Relaxed crystal structures

Mg2Ti(CN2)N2 (R-3m), relaxed in r2SCAN+rVV10:
{"group": "R-3m", "cell": {"a": 3.056, "c": 30.018}, "sites": [["Mg", "6c", 0, 0, 0.249], ["Ti", "3a", 0, 0, 0], ["C", "3b", 0, 0, 0.5], ["N", "6c", 0, 0, 0.3706], ["N", "6c", 0, 0, 0.4594]]}

Mg2Ti(CN2)N2 (P-3m1), relaxed in r2SCAN+rVV10:
{"group": "P-3m1", "cell": {"a": 3.073, "c": 9.717}, "sites": [["Ti", "1a", 0, 0, 0], ["N", "2d", "1/3", "2/3", 0.1161], ["Mg", "2d", "2/3", "1/3", 0.2542], ["N", "2c", 0, 0, 0.3746], ["C", "1b", 0, 0, 0.5]]}

Mg2Ti(CN2)N2 (I-4m2), relaxed in r2SCAN+rVV10:
{"group": "I-4m2", "cell": {"a": 3.284, "c": 18.933}, "sites": [["Ti", "2a", 0, 0, 0], ["N", "4f", 0, 0.5, 0.0545], ["Mg", "4e", 0, 0, 0.3775], ["N", "4f", 0, 0.5, 0.6855], ["C", "2d", 0, 0.5, 0.75]]}

Mg2Ti(CN2)N2 (P-3m1), relaxed in r2SCAN+rVV10:
{"group": "P-3m1", "cell": {"a": 3.075, "c": 97.134}, "sites": [["Mg", "1a", 0, 0, 0], ["N", "2d", "1/3", "2/3", 0.0138], ["Ti", "2d", "2/3", "1/3", 0.0254], ["N", "2c", 0, 0, 0.037], ["Mg", "2d", "1/3", "2/3", 0.0507], ["N", "2d", "2/3", "1/3", 0.0645], ["Ti", "2c", 0, 0, 0.0761], ["N", "2d", "1/3", "2/3", 0.0877], ["Mg", "2d", "2/3", "1/3", 0.1015], ["N", "2c", 0, 0, 0.1153], ["Ti", "2d", "1/3", "2/3", 0.1269], ["N", "2d", "2/3", "1/3", 0.1385], ["Mg", "2c", 0, 0, 0.1522], ["N", "2d", "1/3", "2/3", 0.166], ["Ti", "2d", "2/3", "1/3", 0.1776], ["N", "2c", 0, 0, 0.1892], ["Mg", "2d", "1/3", "2/3", 0.203], ["N", "2d", "2/3", "1/3", 0.2168], ["Ti", "2c", 0, 0, 0.2284], ["N", "2d", "1/3", "2/3", 0.24], ["Mg", "2d", "2/3", "1/3", 0.2538], ["N", "2c", 0, 0, 0.2658], ["C", "2c", 0, 0, 0.2784], ["N", "2c", 0, 0, 0.2909], ["Mg", "2d", "1/3", "2/3", 0.303], ["N", "2d", "2/3", "1/3", 0.3151], ["C", "2d", "2/3", "1/3", 0.3276], ["N", "2d", "2/3", "1/3", 0.3402], ["Mg", "2c", 0, 0, 0.3523], ["N", "2d", "1/3", "2/3", 0.3643], ["C", "2d", "1/3", "2/3", 0.3769], ["N", "2d", "1/3", "2/3", 0.3894], ["Mg", "2d", "2/3", "1/3", 0.4015], ["N", "2c", 0, 0, 0.4136], ["C", "2c", 0, 0, 0.4261], ["N", "2c", 0, 0, 0.4387], ["Mg", "2d", "1/3", "2/3", 0.4508], ["N", "2d", "2/3", "1/3", 0.4628], ["C", "2d", "2/3", "1/3", 0.4754], ["N", "2d", "2/3", "1/3", 0.4879], ["Mg", "1b", 0, 0, 0.5]]}

Mg2Ti(CN2)N2 (C2/m), relaxed in r2SCAN+rVV10:
{"group": "C2/m", "cell": {"a": 9.918, "b": 2.975, "c": 5.66, "beta": 88.26}, "sites": [["Ti", "2a", 0, 0, 0], ["C", "2c", 0, 0, 0.5], ["N", "4i", 0.6275, 0, 0.9029], ["N", "4i", 0.1023, 0, 0.3732], ["Mg", "4i", 0.2618, 0, 0.7752]]}

Mg2Ti(CN2)N2 (Cm), relaxed in r2SCAN+rVV10:
{"group": "Cm", "cell": {"a": 7.072, "b": 6.724, "c": 3.444, "beta": 93}, "sites": [["N", "2a", 0, 0, 0], ["Ti", "2a", 0.8859, 0, 0.466], ["Mg", "4b", 0.1815, 0.229, -0.0079], ["C", "2a", 0.447, 0, 0.4557], ["N", "2a", 0.6234, 0, 0.2884], ["N", "4b", 0.3666, 0.179, 0.5282]]}

Mg3(BO3)N (R3m), no spin, relaxed in r2SCAN+rVV10:
{"group": "R3m", "cell": {"a": 6.049, "c": 7.35}, "sites": [["Mg", "9b", 0.1637, 0.8363, 0], ["B", "3a", 0, 0, 0.5666], ["O", "9b", 0.1313, 0.8687, 0.5507], ["N", "3a", 0, 0, 0.1698]]}

Mg2Ti(CN2)N2 (P63/mmc), relaxed in r2SCAN+rVV10:
{"group": "P6_3/mmc", "cell": {"a": 3.073, "c": 19.434}, "sites": [["Ti", "2a", 0, 0, 0], ["N", "4f", "1/3", "2/3", 0.058], ["Mg", "4f", "2/3", "1/3", 0.1271], ["N", "4e", 0, 0, 0.1873], ["C", "2b", 0, 0, 0.25]]}

Mg2Ti(CN2)N2 (C2/c), relaxed in r2SCAN+rVV10:
{"group": "C2/c", "cell": {"a": 20.155, "b": 3.082, "c": 5.339, "beta": 105.32}, "sites": [["Mg", "8f", 0.1272, 0.2444, 0.2115], ["Ti", "4e", 0, 0.71, 0.25], ["C", "4c", 0.25, 0.25, 0], ["N", "8f", 0.0583, 0.2649, 0.4765], ["N", "8f", 0.1873, 0.2513, 0.9383]]}

Mg2Ti(CN2)N2 (P2/c), relaxed in r2SCAN+rVV10:
{"group": "P2/c", "cell": {"a": 48.576, "b": 3.083, "c": 5.341, "beta": 89.86}, "sites": [["Ti", "2e", 0, 0.7097, 0.25], ["N", "4g", 0.0233, 0.2645, 0.4178], ["Mg", "4g", 0.0508, 0.7627, 0.5836], ["N", "4g", 0.0783, 0.2645, 0.7494], ["Ti", "4g", 0.1016, 0.7097, 0.9172], ["N", "4g", 0.1249, 0.2645, 0.0851], ["Mg", "4g", 0.1524, 0.7627, 0.2509], ["N", "4g", 0.1799, 0.2646, 0.4167], ["Ti", "4g", 0.2032, 0.7096, 0.5846], ["N", "4g", 0.2265, 0.265, 0.7523], ["Mg", "4g", 0.2541, 0.7557, 0.918], ["N", "4g", 0.2781, 0.2513, 0.0842], ["C", "4g", 0.3032, 0.2504, 0.0847], ["N", "4g", 0.3283, 0.2501, 0.0853], ["Mg", "4g", 0.3524, 0.7501, 0.2513], ["N", "4g", 0.3765, 0.25, 0.4174], ["C", "4g", 0.4016, 0.25, 0.4171], ["N", "4g", 0.4267, 0.25, 0.4167], ["Mg", "4g", 0.4508, 0.75, 0.5828], ["N", "4g", 0.4749, 0.25, 0.7488], ["C", "2f", 0.5, 0.75, 0.25]]}

Mg2Ti(CN2)N2 (Pm), relaxed in r2SCAN+rVV10:
{"group": "Pm", "cell": {"a": 5.394, "b": 3.084, "c": 9.75, "beta": 90.19}, "sites": [["Ti", "1a", 0, 0, 0.99], ["Mg", "1b", 0.5204, 0.5, 0.0073], ["N", "1a", 0.3347, 0, 0.1487], ["N", "1b", 0.8729, 0.5, 0.14], ["Mg", "1a", 0.6834, 0, 0.2659], ["Ti", "1b", 0.1754, 0.5, 0.24], ["N", "1a", 0.0284, 0, 0.3793], ["N", "1b", 0.5147, 0.5, 0.386], ["C", "1a", 0.0248, 0, 0.5057], ["C", "1b", 0.5135, 0.5, 0.5114], ["N", "1a", 0.0187, 0, 0.6294], ["N", "1b", 0.5132, 0.5, 0.6364], ["Mg", "1a", 0.3545, 0, 0.7618], ["Mg", "1b", 0.8466, 0.5, 0.7545], ["N", "1a", 0.6996, 0, 0.8899], ["N", "1b", 0.1704, 0.5, 0.8916]]}

Mg2Ti(CN2)N2 (Pm), no spin, relaxed in r2SCAN+rVV10:
{"group": "Pm", "cell": {"a": 5.407, "b": 3.084, "c": 19.413, "beta": 91.2}, "sites": [["Mg", "1a", 0.337, 0, 0.002], ["Mg", "1b", 0.8314, 0.5, 0.9983], ["N", "1a", 0.6873, 0, 0.066], ["N", "1b", 0.1584, 0.5, 0.0673], ["Ti", "1a", 0.9908, 0, 0.1166], ["Mg", "1b", 0.5105, 0.5, 0.125], ["N", "1a", 0.331, 0, 0.1958], ["N", "1b", 0.8668, 0.5, 0.1918], ["Ti", "1b", 0.1753, 0.5, 0.243], ["Mg", "1a", 0.6879, 0, 0.2516], ["N", "1b", 0.5055, 0.5, 0.3217], ["N", "1a", 0.04, 0, 0.3187], ["Ti", "1a", 0.3471, 0, 0.3695], ["Mg", "1b", 0.8632, 0.5, 0.378], ["N", "1a", 0.6787, 0, 0.4486], ["N", "1b", 0.2174, 0.5, 0.445], ["Ti", "1b", 0.5227, 0.5, 0.495], ["Mg", "1a", 0.0326, 0, 0.5077], ["N", "1a", 0.3823, 0, 0.5655], ["N", "1b", 0.8678, 0.5, 0.5669], ["C", "1a", 0.3671, 0, 0.6288], ["C", "1b", 0.8578, 0.5, 0.6299], ["N", "1a", 0.3499, 0, 0.6907], ["N", "1b", 0.8485, 0.5, 0.6924], ["Mg", "1b", 0.1871, 0.5, 0.7546], ["Mg", "1a", 0.6899, 0, 0.755], ["N", "1a", 0.0278, 0, 0.8116], ["N", "1b", 0.5255, 0.5, 0.8125], ["C", "1a", 0.0128, 0, 0.8746], ["C", "1b", 0.5088, 0.5, 0.8755], ["N", "1a", -0.0029, 0, 0.9367], ["N", "1b", 0.4921, 0.5, 0.9377]]}

Mg2Ti(CN2)N2 (C2/m), relaxed in r2SCAN+rVV10:
{"group": "C2/m", "cell": {"a": 5.335, "b": 3.074, "c": 38.842, "beta": 91.46}, "sites": [["Mg", "2a", 0, 0, 0], ["Mg", "2c", 0, 0, 0.5], ["Mg", "4i", 0.2823, 0, 0.2455], ["Mg", "4i", 0.3077, 0, 0.1228], ["Mg", "4i", 0.3599, 0, 0.6272], ["Ti", "4i", 0.0614, 0, 0.6907], ["Ti", "4i", 0.2996, 0, 0.4364], ["C", "4i", 0.038, 0, 0.8158], ["C", "4i", 0.3462, 0, 0.9386], ["N", "4i", 0.0173, 0, 0.5927], ["N", "4i", 0.0179, 0, 0.847], ["N", "4i", 0.0581, 0, 0.7846], ["N", "4i", 0.3039, 0, 0.3384], ["N", "4i", 0.3257, 0, 0.9698], ["N", "4i", 0.3377, 0, 0.5345], ["N", "4i", 0.3758, 0, 0.7199], ["N", "4i", 0.3666, 0, 0.9074]]}
